Relaxed surfaces of Mg2InSn3 (Cmmm)

Miller indices refer to the conventional cell with roughly a = 4.3 Å, b = 14.6 Å, c = 4.5 Å. A slab's termination, or an adsorbate's site, needn't be the most stable one. Unless it was free, the lattice is the bulk crystal's, which may come from another functional.

A (131) slab (5 In, 10 Mg and 15 Sn atoms), relaxed in r2SCAN:
30
Lattice="6.2405 0 0 -1.514 8.9144 0 0 0 25.0837" pbc="T T F"
In -0.173 1.77 7.034
Sn 3.504 7.567 7.05
Mg 4.873 4.831 7.331
Sn 1.698 4.899 7.325
Sn 2.954 2.093 7.407
Mg 0.357 7.764 7.37
Sn 4.413 8.888 9.699
Sn 4.809 3.005 9.873
Sn 0.092 5.871 9.924
Mg 3.191 6.038 9.887
In 2.807 0.141 9.983
Mg 1.618 3.12 9.986
Mg 4.653 1.308 12.454
Sn 3.181 4.194 12.452
Sn 1.576 7.276 12.542
In 4.696 7.276 12.542
Sn 1.484 1.445 12.632
Mg 0.012 4.331 12.629
Mg 3.047 2.519 15.097
In 1.858 5.497 15.101
Sn -0.144 2.634 15.211
Mg -0.04 8.515 15.197
Sn 3.059 8.681 15.159
Sn 4.978 5.665 15.384
Sn 1.711 3.546 17.677
Mg 2.794 6.789 17.714
Sn 2.967 0.74 17.759
Mg 6.033 0.808 17.753
In 4.838 3.869 18.05
Sn -0.353 6.986 18.034

A (061) slab (12 In, 24 Mg and 36 Sn atoms), relaxed in r2SCAN:
72
Lattice="4.4344 0 0 0 30.4028 0 0 0 27.489" pbc="T T F"
In 2.217 28.133 7.39
Sn 2.217 8.024 7.565
Sn 0 23.17 7.772
Sn 2.217 15.235 8.229
Mg 0 10.06 8.28
Sn 0 30.263 8.254
Mg 2.217 25.273 8.52
In 2.217 2.032 8.717
In 0 17.268 8.729
Mg 2.217 5.203 8.773
Sn 2.217 12.196 8.945
Mg 0 20.335 8.853
Sn 0 7.179 9.483
Sn 0 27.175 9.629
Sn 2.217 22.314 9.653
Mg 0 14.151 10.143
Sn 0 3.805 10.3
Mg 2.217 29.218 10.387
Mg 2.217 9.121 10.543
Sn 2.217 19.053 10.482
Mg 0 24.143 10.754
Sn 0 11.212 11.035
Sn 0 0.833 11.172
Sn 2.217 16.05 11.175
Sn 2.217 26.003 11.694
In 2.217 5.455 11.909
In 0 20.661 12.072
Mg 2.217 12.824 12.368
Mg 2.217 2.554 12.578
Sn 0 7.556 12.565
Mg 0 17.748 12.646
Mg 0 28.036 12.603
Sn 2.217 22.742 12.765
Sn 0 14.849 13.27
Sn 2.217 30.072 13.326
In 2.217 9.582 13.554
In 0 24.644 13.935
Sn 0 4.154 14.163
Sn 2.217 19.377 14.219
Sn 0 11.484 14.724
Mg 2.217 16.478 14.843
Mg 0 1.269 14.911
Mg 2.217 6.189 14.886
Sn 2.217 26.67 14.924
Mg 0 21.402 15.121
In 2.217 13.564 15.417
In 0 28.771 15.58
Sn 0 8.223 15.795
Sn 2.217 2.99 16.317
Sn 0 18.176 16.314
Sn 2.217 23.014 16.454
Mg 2.217 10.082 16.735
Mg 0 25.105 16.946
Sn 0 15.173 17.007
Mg 0 5.008 17.102
Sn 2.217 0.018 17.189
Mg 2.217 20.075 17.346
Sn 0 11.912 17.836
Sn 2.217 7.051 17.86
Sn 2.217 27.047 18.006
Sn 0 22.029 18.544
Mg 2.217 13.891 18.636
Mg 0 29.023 18.716
In 0 1.791 18.772
In 2.217 16.958 18.76
Mg 0 8.953 18.969
Sn 2.217 3.963 19.235
Mg 2.217 24.166 19.209
Sn 0 18.99 19.26
Sn 2.217 11.056 19.717
Sn 0 26.202 19.924
In 0 6.093 20.099
